Relaxed point defects in PbMg39O40 (Fmmm)

Each is one defect in a periodic cell, named by the atoms that it adds and removes. Nearby atoms may have rearranged, and its site needn't be the most stable one. Unless it was free, the lattice is the bulk crystal's, which may come from another functional.

O in place of one Pb atom (Mg78O81Pb, charge -4), loosely relaxed in r2SCAN:
160
Lattice="-2.9975 0 -8.4822 11.99 0 0 2.9975 -15.0129 0" pbc="T T T"
Pb 6.113 -15.009 -8.477
Mg 3.007 -11.912 -8.462
O 1.523 -10.434 -8.479
O 10.509 -10.436 -8.48
Mg 0.003 -9.01 -8.481
Mg 3.001 -8.99 -8.477
Mg 6.004 -8.986 -8.48
O 1.489 -7.519 -8.474
O 4.48 -7.527 -8.478
O 7.484 -7.515 -8.481
O 10.483 -7.512 -8.473
Mg 5.962 -6.068 -8.468
Mg -0.029 -6.028 -8.479
Mg 2.962 -6.048 -8.473
Mg 8.969 -5.955 -8.475
O -1.485 -4.59 -8.48
O 1.472 -4.597 -8.472
O 4.429 -4.648 -8.476
Mg 2.917 -3.116 -8.477
O 10.472 -13.32 -8.431
Mg 5.871 -3.226 -8.424
O -1.384 -1.594 -8.44
O 7.099 -1.954 -7.927
Mg 1.445 -13.536 -6.453
O 3.018 -14.997 -6.441
Mg 7.575 -13.459 -6.361
Mg 10.562 -13.509 -6.39
Mg 4.523 -13.422 -6.404
O 12.017 -11.959 -6.364
O 3.02 -11.923 -6.362
O 6.059 -11.912 -6.417
Mg 7.535 -10.477 -6.382
Mg 10.52 -10.503 -6.36
O 0.007 -8.993 -6.351
O 2.998 -8.982 -6.354
O 6.002 -8.982 -6.36
O 9.002 -8.972 -6.36
Mg 7.486 -7.489 -6.364
Mg 10.483 -7.497 -6.362
O 8.971 -6.016 -6.357
Mg 7.445 -4.456 -6.394
Mg 10.446 -4.484 -6.393
Mg 1.471 -1.563 -6.374
Mg -1.562 -1.487 -6.42
O 9.004 -14.983 -6.333
O 9.033 -11.932 -6.323
Mg 1.52 -10.512 -6.346
Mg 4.513 -10.486 -6.347
Mg 1.482 -7.514 -6.345
Mg 4.483 -7.518 -6.343
O 2.96 -6.05 -6.338
O 5.957 -6.066 -6.345
O -0.018 -6.037 -6.347
Mg 4.415 -4.57 -6.292
Mg 1.447 -4.526 -6.344
O -0.032 -3.067 -6.335
O 2.936 -3.079 -6.349
O 8.994 -3.035 -6.296
Mg 4.549 -1.594 -6.337
O 5.827 -3.203 -6.158
Mg 7.532 -1.488 -6.184
O 8.98 -0.009 -6.205
O 3.031 -0.021 -6.148
Mg 2.99 -15.005 -4.446
O 4.658 -13.3 -4.447
Mg 8.965 -14.995 -4.286
O 1.513 -13.487 -4.345
Mg 6.063 -11.949 -4.3
O 7.521 -10.448 -4.253
Mg 9.006 -8.996 -4.251
Mg 8.958 -3.066 -4.263
O 1.457 -1.557 -4.321
O 10.472 -1.53 -4.265
Mg 5.893 -14.984 -4.161
Mg 12.016 -14.958 -4.207
O 10.529 -13.458 -4.236
O 7.55 -13.429 -4.246
Mg 3.039 -12.079 -4.222
Mg 9.052 -11.991 -4.241
Mg 12.063 -12.027 -4.22
O 1.52 -10.479 -4.239
O 10.51 -10.46 -4.246
O 4.527 -10.431 -4.247
Mg 3.001 -9.017 -4.234
Mg 6.003 -8.987 -4.249
Mg 12 -9.009 -4.232
O 1.485 -7.514 -4.233
O 4.482 -7.514 -4.234
O 7.488 -7.51 -4.243
O 10.482 -7.505 -4.241
Mg -0.028 -6 -4.23
Mg 2.954 -6.016 -4.206
Mg 5.969 -6.015 -4.247
Mg 8.972 -6.008 -4.249
O 4.431 -4.591 -4.187
O 7.467 -4.565 -4.222
O 1.458 -4.548 -4.229
O 10.461 -4.549 -4.234
Mg 5.924 -3.051 -4.188
Mg -0.011 -3.005 -4.241
Mg 2.926 -2.988 -4.2
O 7.467 -1.571 -4.196
O 4.458 -1.543 -4.209
O 3.465 -14.583 -2.729
O 8.999 -15.008 -2.338
Mg 10.326 -1.661 -2.269
O 6.058 -11.896 -2.163
O 11.984 -11.901 -2.152
O 8.938 -3.105 -2.155
O 6.092 -14.943 -2.076
Mg 7.544 -13.462 -2.145
Mg 10.626 -13.464 -2.114
Mg 4.659 -13.335 -2.083
O 3.066 -11.912 -2.104
O 9.018 -11.949 -2.131
Mg 1.526 -10.544 -2.125
Mg 4.512 -10.464 -2.136
Mg 7.52 -10.475 -2.134
Mg 10.521 -10.483 -2.129
O 3.001 -8.982 -2.121
O 6.001 -8.975 -2.124
O 8.997 -8.984 -2.131
O 11.995 -8.97 -2.127
Mg 1.486 -7.502 -2.11
Mg 4.479 -7.508 -2.124
Mg 7.484 -7.511 -2.129
Mg 10.487 -7.503 -2.118
O 2.973 -6.053 -2.109
O 8.963 -6.053 -2.128
O 5.971 -6.047 -2.12
O 11.967 -6.029 -2.117
Mg 7.451 -4.556 -2.127
Mg 1.449 -4.453 -2.083
Mg 4.441 -4.542 -2.116
Mg 10.47 -4.546 -2.087
O -0.076 -3.073 -2.148
O 2.996 -3.097 -2.133
O 5.95 -3.075 -2.121
Mg 7.464 -1.557 -2.126
Mg 4.391 -1.541 -2.125
O 8.938 -0.049 -2.13
Mg 13.89 -13.886 -1.885
Mg 1.09 -1.17 -1.904
O 11.303 -0.69 -1.027
Mg 11.81 -2.499 -0.05
Mg 5.878 -14.995 -0.016
O 4.612 -13.344 -0.014
O 7.428 -13.277 -0.008
O 10.587 -13.211 -0.004
Mg 3.036 -12.041 -0.004
Mg 9.028 -11.91 -0.016
Mg 12.063 -11.943 -0.032
O 7.512 -10.423 -0.007
O 10.51 -10.402 -0.011
Mg 12 -8.977 -0.006
O 10.393 -4.646 -0.004
Mg 2.916 -3.063 -0.025
O 7.469 -1.858 -0.012
O 4.383 -1.699 -0.002
Mg 9.673 -0.178 -0.002

Mg in place of one O atom (Mg79O79Pb2, charge +2), relaxed in r2SCAN:
160
Lattice="-2.9975 0 -8.4822 11.99 0 0 2.9975 -15.0129 0" pbc="T T T"
O 1.606 -13.348 -8.464
O 7.642 -13.324 -8.46
O -1.389 -1.66 -8.465
O 4.643 -1.688 -8.46
Mg 5.998 0 -8.473
Pb 8.973 0.001 -8.264
Mg 10.367 -12.994 -6.547
Mg 7.363 -2.017 -6.549
O 3.021 -15.011 -6.376
O 5.981 -11.97 -6.378
O 12.008 -11.919 -6.388
Mg 4.492 -10.456 -6.365
Mg 1.515 -10.426 -6.36
Mg 7.461 -10.429 -6.367
Mg 10.474 -10.33 -6.364
O 0 -8.966 -6.367
O 2.997 -8.981 -6.37
O 5.985 -8.996 -6.372
O 8.978 -8.956 -6.373
Mg 1.498 -7.497 -6.369
Mg 4.487 -7.518 -6.372
Mg 7.481 -7.526 -6.373
Mg 10.488 -7.481 -6.37
O 5.979 -6.063 -6.374
O 0 -6.023 -6.369
O 2.989 -6.027 -6.37
O 8.99 -6.034 -6.369
Mg 7.473 -4.679 -6.366
Mg 1.496 -4.556 -6.364
Mg 4.464 -4.593 -6.367
Mg 10.507 -4.574 -6.36
O 9.01 -3.084 -6.389
O 2.984 -3.045 -6.377
O 6.156 -0.003 -6.373
Mg 1.609 -13.368 -6.321
Mg 4.499 -13.425 -6.341
Mg 7.46 -13.392 -6.344
O 3.015 -11.934 -6.326
O 8.906 -11.842 -6.338
O 5.907 -3.174 -6.339
O 0.017 -3.073 -6.325
Mg -1.389 -1.638 -6.32
Mg 1.502 -1.586 -6.341
Mg 4.462 -1.624 -6.344
O 3.061 -0.001 -6.154
Mg 7.898 0 -5.45
O 10.502 -13.469 -4.364
O 7.501 -1.544 -4.364
O 7.489 -13.459 -4.256
Mg 12.01 -11.932 -4.266
O 1.503 -10.466 -4.25
O 10.484 -10.476 -4.266
Mg 2.998 -8.976 -4.251
O 4.489 -7.51 -4.251
O 7.484 -7.505 -4.254
O 10.487 -7.506 -4.253
Mg 0.003 -6.031 -4.251
O 7.485 -4.536 -4.267
O 10.495 -4.541 -4.251
Mg 9.011 -3.076 -4.267
O 4.491 -1.556 -4.256
Mg 0.165 0.001 -4.295
Mg 5.771 -0.001 -4.257
O 4.525 -13.471 -4.241
O 1.584 -13.418 -4.214
Mg 5.986 -11.951 -4.247
Mg 3.033 -11.932 -4.222
Mg 8.959 -11.921 -4.235
O 4.499 -10.472 -4.246
O 7.479 -10.469 -4.242
Mg 5.985 -8.983 -4.246
Mg 8.976 -8.971 -4.249
Mg 11.993 -8.969 -4.247
O 1.496 -7.503 -4.25
Mg 2.991 -6.032 -4.246
Mg 5.976 -6.044 -4.25
Mg 8.991 -6.037 -4.248
O 1.502 -4.539 -4.246
O 4.481 -4.546 -4.241
Mg 0.035 -3.076 -4.222
Mg 2.989 -3.063 -4.247
Mg 5.96 -3.094 -4.235
O 10.575 -1.589 -4.214
O 1.528 -1.54 -4.241
Mg 2.983 0 -4.184
Mg 12.56 -15.01 -3.845
O 6.049 0 -2.366
O 2.987 -15.011 -2.311
Mg 10.514 -13.452 -2.18
O 5.991 -11.957 -2.155
O 11.988 -11.959 -2.19
Mg 10.479 -10.451 -2.16
Mg 7.48 -4.564 -2.161
Mg 10.492 -4.579 -2.151
O 2.995 -3.053 -2.155
O 8.989 -3.052 -2.191
Mg 7.516 -1.56 -2.18
Mg 4.515 -13.46 -2.129
Mg 7.463 -13.423 -2.143
O 9.003 -11.998 -2.139
O 3.027 -11.948 -2.108
Mg 7.479 -10.455 -2.137
Mg 1.502 -10.431 -2.149
Mg 4.508 -10.448 -2.139
O 2.996 -8.985 -2.134
O 5.989 -8.983 -2.133
O 8.983 -8.994 -2.148
O 11.985 -8.986 -2.14
Mg 1.498 -7.5 -2.136
Mg 4.491 -7.503 -2.136
Mg 7.482 -7.508 -2.141
Mg 10.485 -7.51 -2.141
O 2.993 -6.027 -2.131
O 5.986 -6.019 -2.146
O 8.984 -6.028 -2.143
O 11.988 -6.025 -2.137
Mg 1.512 -4.56 -2.139
Mg 4.483 -4.557 -2.135
O 0.029 -3.06 -2.108
O 6.005 -3.015 -2.138
Mg 1.518 -1.551 -2.13
Mg 4.466 -1.589 -2.143
O 3.019 0.002 -2.1
Mg 13.56 -13.362 -2.048
Mg 10.561 -1.648 -2.049
O 9.03 0.001 -2.024
Mg 11.94 -11.82 -0.086
Mg 8.941 -3.193 -0.087
Mg 6.005 -15.011 -0.003
Pb 8.992 -15.011 -0.02
O 7.367 -13.313 -0.001
O 13.379 -13.209 -0.015
Mg 3.036 -11.854 -0.03
Mg 5.997 -11.879 -0.011
Mg 8.982 -11.906 -0.015
O 4.503 -10.436 -0.007
O 7.493 -10.446 -0.018
O 10.469 -10.433 -0.035
O 13.481 -10.417 -0.007
Mg 2.998 -8.953 -0.017
Mg 5.994 -8.965 -0.014
Mg 8.98 -8.977 -0.025
Mg 11.979 -8.949 -0.023
O 1.495 -7.497 -0.013
O 4.493 -7.503 -0.013
O 7.486 -7.512 -0.02
O 10.482 -7.511 -0.02
Mg 8.977 -6.067 -0.024
Mg 3 -6.04 -0.013
Mg 5.985 -6.042 -0.022
Mg 11.988 -6.049 -0.021
O 1.506 -4.57 -0.007
O 4.497 -4.566 -0.016
O 7.471 -4.584 -0.034
O 10.482 -4.593 -0.01
Mg 12.028 -3.153 -0.032
Mg 3.001 -3.13 -0.011
Mg 5.985 -3.109 -0.015
O 10.379 -1.801 -0.017
O 4.372 -1.697 -0.001

Mg in place of one O atom (Mg79O79Pb2, charge -2), loosely relaxed in r2SCAN:
160
Lattice="-2.9975 0 -8.4822 11.99 0 0 2.9975 -15.0129 0" pbc="T T T"
O 4.45 -13.234 -8.481
O 1.454 -1.777 -8.481
Mg 2.647 -15.01 -8.429
Mg 9.354 -15.011 -8.435
Pb 3.02 -0.001 -8.444
Pb 8.95 0 -7.191
Mg 10.518 -12.946 -6.696
Mg 7.513 -2.065 -6.693
O 3.161 -15.01 -6.373
Mg 4.511 -13.458 -6.354
Mg 1.635 -13.278 -6.364
O 6.004 -11.951 -6.362
O 12.016 -11.708 -6.386
Mg 4.517 -10.458 -6.369
Mg 7.494 -10.458 -6.371
Mg 1.522 -10.39 -6.376
Mg 10.5 -10.328 -6.379
O 3.012 -8.955 -6.377
O 6.005 -8.989 -6.379
O 8.99 -8.96 -6.383
O 0.013 -8.905 -6.376
Mg 1.508 -7.481 -6.377
Mg 4.504 -7.514 -6.38
Mg 7.501 -7.535 -6.385
Mg 10.501 -7.489 -6.382
O 5.992 -6.078 -6.384
O 9 -6.097 -6.378
O 0.016 -6.03 -6.376
O 3.01 -6.031 -6.377
Mg 7.499 -4.687 -6.381
Mg 4.494 -4.566 -6.371
Mg 10.514 -4.607 -6.377
Mg 1.518 -4.548 -6.367
O 9.014 -3.299 -6.386
O 3.005 -3.065 -6.361
Mg -1.36 -1.725 -6.361
Mg 1.514 -1.551 -6.353
Mg 7.474 -13.425 -6.336
O 3.046 -11.882 -6.326
O 8.957 -11.857 -6.343
O 5.957 -3.167 -6.345
O 0.048 -3.119 -6.324
Mg 4.474 -1.594 -6.338
O 5.661 -0.005 -6.182
O 2.946 0 -6.081
Mg 10.382 -15.011 -5.319
Mg 3.101 -15.01 -4.294
Mg 11.99 -11.965 -4.281
O 1.524 -10.428 -4.259
O 4.515 -10.445 -4.26
O 7.497 -10.446 -4.263
O 10.482 -10.429 -4.273
Mg 3.012 -8.979 -4.255
Mg 6.004 -8.988 -4.258
Mg 8.993 -8.98 -4.265
Mg 12.005 -8.979 -4.256
O 1.514 -7.497 -4.26
O 4.504 -7.508 -4.264
O 7.496 -7.513 -4.265
O 10.5 -7.504 -4.261
Mg 0.015 -6.026 -4.254
Mg 3.007 -6.026 -4.256
Mg 5.994 -6.037 -4.265
Mg 9.005 -6.029 -4.259
O 1.517 -4.562 -4.258
O 4.5 -4.573 -4.263
O 7.481 -4.587 -4.275
O 10.513 -4.578 -4.258
Mg 8.991 -3.045 -4.282
O 1.597 -13.388 -4.204
O 4.495 -13.44 -4.218
O 7.392 -13.412 -4.176
O 10.391 -13.414 -4.182
Mg 5.979 -11.958 -4.23
Mg 8.972 -11.959 -4.23
Mg 3.033 -11.937 -4.218
Mg 0.033 -3.069 -4.216
Mg 2.98 -3.054 -4.229
Mg 5.971 -3.059 -4.231
O 1.497 -1.569 -4.218
O 4.393 -1.606 -4.176
O 7.387 -1.6 -4.185
O 10.588 -1.619 -4.203
Mg 12.44 -15.009 -4.112
Mg 2.855 0.001 -4.139
Mg 5.485 -0.004 -4.112
O 3.011 -15.01 -2.293
O 5.939 -0.002 -2.275
Mg 10.535 -13.46 -2.152
O 3.037 -11.905 -2.157
O 6.024 -11.877 -2.178
O 11.958 -11.888 -2.232
Mg 1.506 -10.467 -2.156
Mg 7.505 -10.455 -2.156
Mg 10.481 -10.455 -2.185
O 3.013 -8.97 -2.151
O 8.994 -8.974 -2.155
O 11.994 -8.963 -2.156
Mg 7.499 -7.506 -2.155
Mg 10.5 -7.503 -2.154
O 8.991 -6.051 -2.155
O 5.998 -6.04 -2.154
O 12.003 -6.038 -2.151
Mg 4.507 -4.558 -2.155
Mg 7.482 -4.558 -2.186
Mg 10.497 -4.542 -2.155
O 0.037 -3.103 -2.156
O 3.026 -3.134 -2.177
O 8.956 -3.125 -2.233
Mg 7.535 -1.554 -2.154
O 5.981 -15.011 -2.079
Mg 4.455 -13.493 -2.081
Mg 13.592 -13.461 -2.09
Mg 7.418 -13.403 -2.062
O 8.985 -11.934 -2.124
Mg 4.523 -10.458 -2.142
O 6.008 -8.961 -2.149
Mg 1.51 -7.505 -2.147
Mg 4.505 -7.508 -2.148
O 3.015 -6.048 -2.148
Mg 1.525 -4.551 -2.142
O 5.986 -3.081 -2.125
Mg 4.421 -1.611 -2.061
Mg 1.458 -1.515 -2.081
Mg 10.594 -1.547 -2.089
O 9.054 0 -2.101
O 13.362 -13.096 -0.182
O 10.36 -1.914 -0.181
O 4.696 -13.188 -0.124
Mg 3.093 -11.958 -0.087
Mg 11.944 -11.81 -0.137
Mg 8.944 -3.204 -0.137
Mg 12.085 -3.046 -0.085
O 1.7 -1.818 -0.125
O 10.605 -13.254 -0.021
Mg 9.01 -11.906 -0.022
Mg 6.045 -11.838 -0.041
O 4.524 -10.377 -0.026
O 7.514 -10.398 -0.015
O 10.481 -10.401 -0.035
O 13.482 -10.362 -0.03
Mg 3.006 -8.972 -0.032
Mg 6.007 -8.956 -0.027
Mg 8.998 -8.976 -0.032
Mg 11.994 -8.95 -0.039
O 1.509 -7.497 -0.029
O 4.511 -7.497 -0.024
O 7.5 -7.509 -0.026
O 10.493 -7.52 -0.032
Mg 3.011 -6.051 -0.028
Mg 8.994 -6.065 -0.039
Mg 6.001 -6.04 -0.029
Mg 11.997 -6.033 -0.035
O 10.478 -4.652 -0.031
O 1.526 -4.626 -0.027
O 4.519 -4.611 -0.014
O 7.482 -4.618 -0.033
Mg 3.047 -3.17 -0.041
Mg 6.01 -3.109 -0.022
O 7.603 -1.762 -0.021

Mg in place of one O atom (Mg79O79Pb2, charge -4), loosely relaxed in r2SCAN:
160
Lattice="-2.9975 0 -8.4822 11.99 0 0 2.9975 -15.0129 0" pbc="T T T"
O 10.374 -12.963 -8.465
O 7.369 -2.042 -8.468
Mg 2.615 -15.006 -8.441
Mg 0.115 -11.981 -8.428
Mg 9.11 -3.011 -8.426
Mg 6.455 -0.004 -8.229
Pb 8.981 0.001 -7.271
Mg 10.439 -13.033 -6.471
Mg 7.434 -1.977 -6.472
Mg 4.532 -13.461 -6.419
Mg 7.468 -13.408 -6.403
O 5.978 -11.921 -6.38
O 8.901 -11.785 -6.372
Mg 4.497 -10.471 -6.375
Mg 1.518 -10.409 -6.356
Mg 7.456 -10.432 -6.395
Mg 10.475 -10.345 -6.386
O 2.999 -8.957 -6.373
O 5.972 -8.984 -6.383
O 0.002 -8.894 -6.371
O 8.969 -8.935 -6.384
Mg 1.489 -7.487 -6.371
Mg 4.482 -7.523 -6.38
Mg 7.482 -7.526 -6.387
Mg 10.484 -7.485 -6.378
O 5.965 -6.103 -6.386
O 8.986 -6.098 -6.375
O 0.007 -6.029 -6.37
O 2.982 -6.047 -6.379
Mg 7.475 -4.665 -6.39
Mg 4.457 -4.594 -6.394
Mg 10.51 -4.586 -6.357
Mg 1.497 -4.542 -6.373
O 5.901 -3.238 -6.375
O 2.981 -3.102 -6.378
Mg 1.535 -1.555 -6.419
Mg 4.467 -1.615 -6.404
O 0.197 0 -6.384
O 5.668 -0.007 -6.359
Mg 1.634 -13.35 -6.275
O 3.039 -11.89 -6.343
O 12.002 -11.69 -6.338
O 8.999 -3.312 -6.338
O 0.045 -3.113 -6.342
Mg -1.351 -1.646 -6.27
O 2.938 -0.004 -6.17
Mg 7.99 -0.001 -4.886
O 10.254 -13.229 -4.413
O 7.243 -1.781 -4.419
Mg 0.252 0.001 -4.355
O 4.549 -13.429 -4.252
O 7.394 -13.422 -4.262
Mg 5.978 -11.966 -4.264
Mg 12.008 -12.005 -4.273
Mg 8.899 -11.886 -4.265
O 4.499 -10.438 -4.255
O 7.461 -10.416 -4.275
O 10.457 -10.372 -4.269
Mg 5.98 -8.992 -4.256
Mg 8.979 -8.958 -4.271
Mg 11.984 -8.986 -4.254
O 1.498 -7.493 -4.255
O 4.481 -7.521 -4.262
O 7.472 -7.523 -4.267
O 10.486 -7.486 -4.26
Mg 5.978 -6.058 -4.272
Mg 2.983 -6.032 -4.25
Mg 8.987 -6.011 -4.26
O 1.506 -4.574 -4.253
O 4.464 -4.61 -4.275
O 7.452 -4.64 -4.272
Mg 2.979 -3.052 -4.262
Mg 5.899 -3.135 -4.267
Mg 9.011 -2.993 -4.276
O 4.393 -1.599 -4.262
Mg 5.637 -0.008 -4.341
O 1.702 -13.336 -4.208
Mg 3.058 -11.931 -4.205
O 1.523 -10.412 -4.242
Mg 2.992 -8.985 -4.244
Mg -0.004 -6.021 -4.243
O 10.514 -4.584 -4.242
Mg 0.062 -3.078 -4.203
O 10.702 -1.666 -4.206
O 1.552 -1.582 -4.25
Mg 2.962 -0.002 -4.199
Mg 12.883 -15.008 -3.561
O 3.032 -15.009 -2.386
O 5.854 -0.005 -2.404
Mg 10.606 -13.509 -2.287
Mg 7.602 -1.506 -2.294
O 6.032 -11.88 -2.212
O 8.96 -11.909 -2.171
O 11.966 -11.876 -2.217
Mg 7.487 -10.455 -2.167
Mg 10.472 -10.465 -2.197
O 8.97 -8.962 -2.161
O 11.98 -8.946 -2.157
Mg 7.481 -7.505 -2.162
Mg 10.484 -7.498 -2.156
O 5.97 -6.06 -2.158
O 8.975 -6.061 -2.16
Mg 4.488 -4.563 -2.164
Mg 7.473 -4.548 -2.2
O 3.036 -3.135 -2.211
O 5.961 -3.112 -2.173
O 8.964 -3.135 -2.219
Mg 4.493 -13.493 -2.113
Mg 7.448 -13.446 -2.131
O 3.044 -11.897 -2.112
Mg 1.501 -10.476 -2.128
Mg 4.512 -10.477 -2.116
O 3.003 -8.964 -2.143
O 5.988 -8.964 -2.144
Mg 1.492 -7.502 -2.139
Mg 4.485 -7.516 -2.144
O 2.996 -6.051 -2.142
O 11.997 -6.036 -2.145
Mg 1.515 -4.532 -2.114
Mg 10.493 -4.53 -2.13
O 0.047 -3.107 -2.109
Mg 4.45 -1.573 -2.13
Mg 1.495 -1.513 -2.113
O 2.979 0.002 -2.118
Mg 13.682 -13.419 -1.822
Mg 10.677 -1.591 -1.827
O 12.405 -15.005 -1.667
O 4.714 -13.177 -0.171
O 1.725 -1.825 -0.173
Mg 8.995 -11.902 -0.072
Mg 11.921 -11.78 -0.072
O 10.453 -10.362 -0.053
O 7.453 -4.664 -0.051
Mg 8.922 -3.237 -0.073
Mg 5.997 -3.119 -0.072
Pb 6.12 -0.004 -0.071
O 7.47 -13.25 -0.031
O 10.545 -13.163 -0.027
Mg 6.057 -11.864 -0.048
O 4.52 -10.372 -0.005
O 7.496 -10.395 -0.027
O 13.46 -10.293 -0.027
Mg 2.991 -8.971 -0.02
Mg 5.989 -8.964 -0.022
Mg 8.978 -8.974 -0.046
Mg 11.975 -8.933 -0.042
O 1.495 -7.475 -0.025
O 4.491 -7.498 -0.021
O 7.476 -7.522 -0.029
O 10.473 -7.526 -0.034
Mg 5.979 -6.053 -0.04
Mg 8.974 -6.081 -0.045
Mg 2.992 -6.043 -0.019
Mg 11.983 -6.022 -0.024
O 10.451 -4.715 -0.028
O 1.524 -4.622 -0.006
O 4.502 -4.622 -0.026
Mg 3.06 -3.147 -0.048
O 7.544 -1.856 -0.027
O 4.479 -1.769 -0.031

Mg in place of one O atom (Mg79O79Pb2, charge +3, atomic moments summing to 0.6 μB), relaxed in r2SCAN:
160
Lattice="-2.9975 0 -8.4822 11.99 0 0 2.9975 -15.0129 0" pbc="T T T"
O 4.36 -13.323 -8.477
O 1.364 -1.688 -8.477
Mg 5.985 0 -8.469
O 7.65 -13.327 -8.449
O 4.652 -1.685 -8.449
Pb 8.997 0.001 -8.232
Mg 10.349 -12.978 -6.56
Mg 7.348 -2.032 -6.561
O 5.975 -11.974 -6.373
O 12.024 -11.973 -6.397
Mg 4.493 -10.453 -6.365
Mg 1.518 -10.424 -6.363
Mg 7.457 -10.421 -6.369
Mg 10.466 -10.321 -6.365
O 0 -8.979 -6.37
O 2.996 -8.986 -6.371
O 5.983 -8.996 -6.373
O 8.976 -8.953 -6.375
Mg 1.499 -7.499 -6.371
Mg 4.485 -7.519 -6.374
Mg 7.478 -7.524 -6.374
Mg 10.488 -7.479 -6.371
O 5.977 -6.061 -6.376
O 0 -6.023 -6.37
O 2.987 -6.027 -6.372
O 8.991 -6.02 -6.371
Mg 7.465 -4.688 -6.365
Mg 1.498 -4.56 -6.365
Mg 4.46 -4.6 -6.369
Mg 10.511 -4.578 -6.362
O 2.977 -3.041 -6.373
O 9.027 -3.031 -6.398
O -0.017 0.002 -6.374
O 6.177 -0.001 -6.387
Mg 1.645 -13.351 -6.322
Mg 4.501 -13.431 -6.332
Mg 7.448 -13.381 -6.343
O 3.02 -11.938 -6.326
O 8.901 -11.837 -6.341
O 5.903 -3.176 -6.342
O 0.023 -3.071 -6.326
Mg -1.351 -1.657 -6.322
Mg 1.504 -1.582 -6.331
Mg 4.45 -1.635 -6.343
O 3.047 -0.001 -6.155
Mg 7.893 0 -5.511
O 10.561 -13.503 -4.393
O 7.561 -1.507 -4.392
O 7.498 -13.459 -4.264
Mg 12.011 -11.933 -4.267
O 1.502 -10.484 -4.255
O 10.486 -10.489 -4.273
Mg 3 -8.977 -4.252
O 1.495 -7.508 -4.251
O 4.487 -7.512 -4.252
O 7.484 -7.499 -4.256
O 10.487 -7.504 -4.255
Mg 0.005 -6.033 -4.252
O 7.487 -4.52 -4.274
O 10.495 -4.525 -4.255
Mg 9.013 -3.075 -4.268
O 4.5 -1.554 -4.264
Mg 0.122 0.001 -4.252
Mg 5.779 -0.001 -4.264
O 1.578 -13.472 -4.209
O 4.504 -13.489 -4.222
Mg 3.035 -11.932 -4.216
Mg 5.985 -11.944 -4.246
Mg 8.952 -11.909 -4.236
O 4.498 -10.478 -4.245
O 7.478 -10.468 -4.242
Mg 5.984 -8.98 -4.247
Mg 8.973 -8.964 -4.25
Mg 11.993 -8.97 -4.249
Mg 2.991 -6.037 -4.247
Mg 5.973 -6.048 -4.25
Mg 8.99 -6.035 -4.25
O 1.501 -4.536 -4.245
O 4.48 -4.545 -4.242
Mg 0.038 -3.079 -4.216
Mg 2.989 -3.07 -4.246
Mg 5.953 -3.104 -4.236
O 1.506 -1.523 -4.222
O 10.569 -1.536 -4.21
Mg 2.978 -0.001 -4.182
Mg 12.455 -15.011 -3.824
O 6.063 0.001 -2.375
Mg 10.51 -13.45 -2.162
Mg 7.47 -13.425 -2.15
O 5.994 -11.962 -2.153
O 11.99 -11.971 -2.189
Mg 1.501 -10.43 -2.152
Mg 10.478 -10.447 -2.161
O 8.985 -8.994 -2.15
Mg 7.478 -4.565 -2.161
Mg 10.493 -4.58 -2.153
O 2.998 -3.05 -2.153
O 8.992 -3.039 -2.189
Mg 7.512 -1.561 -2.162
Mg 4.534 -13.445 -2.126
O 3.022 -11.96 -2.111
O 9.009 -12.007 -2.144
Mg 4.509 -10.443 -2.142
Mg 7.479 -10.448 -2.138
O 2.994 -8.992 -2.134
O 5.988 -8.984 -2.134
O 11.985 -8.992 -2.142
Mg 1.498 -7.502 -2.137
Mg 4.491 -7.505 -2.137
Mg 7.482 -7.506 -2.142
Mg 10.485 -7.508 -2.143
O 2.992 -6.028 -2.131
O 5.987 -6.015 -2.148
O 8.986 -6.019 -2.145
O 11.987 -6.021 -2.136
Mg 1.513 -4.566 -2.142
Mg 4.483 -4.564 -2.136
O 0.025 -3.05 -2.111
O 6.011 -3.004 -2.144
Mg 10.546 -1.652 -2.051
Mg 1.537 -1.566 -2.127
Mg 4.472 -1.587 -2.15
O -0.008 0.001 -2.127
O 3.025 0.001 -2.105
O 12.018 -15.011 -2
Mg 13.545 -13.358 -2.05
Mg 11.94 -11.824 -0.091
Mg 8.942 -3.189 -0.093
O 4.583 -13.383 0
O 13.405 -13.271 -0.026
Mg 3.039 -11.853 -0.039
Mg 6.002 -11.877 -0.018
Mg 8.98 -11.901 -0.013
O 4.504 -10.451 -0.006
O 7.494 -10.451 -0.021
O 10.47 -10.436 -0.037
O 13.482 -10.442 -0.003
Mg 2.999 -8.954 -0.019
Mg 5.996 -8.965 -0.016
Mg 8.98 -8.974 -0.027
Mg 11.975 -8.948 -0.025
O 1.494 -7.501 -0.013
O 4.493 -7.507 -0.014
O 7.486 -7.512 -0.022
O 10.482 -7.504 -0.022
Mg 8.973 -6.066 -0.026
Mg 3.002 -6.043 -0.015
Mg 5.985 -6.044 -0.023
Mg 11.988 -6.049 -0.022
O 1.507 -4.559 -0.007
O 4.498 -4.563 -0.018
O 7.472 -4.578 -0.037
O 10.483 -4.567 -0.005
Mg 12.031 -3.156 -0.04
Mg 3.005 -3.134 -0.018
Mg 5.983 -3.113 -0.012
O 10.407 -1.739 -0.027
O 1.587 -1.626 -0.001
Mg 3.029 0.001 -0.012
Pb 5.997 0.001 -0.022
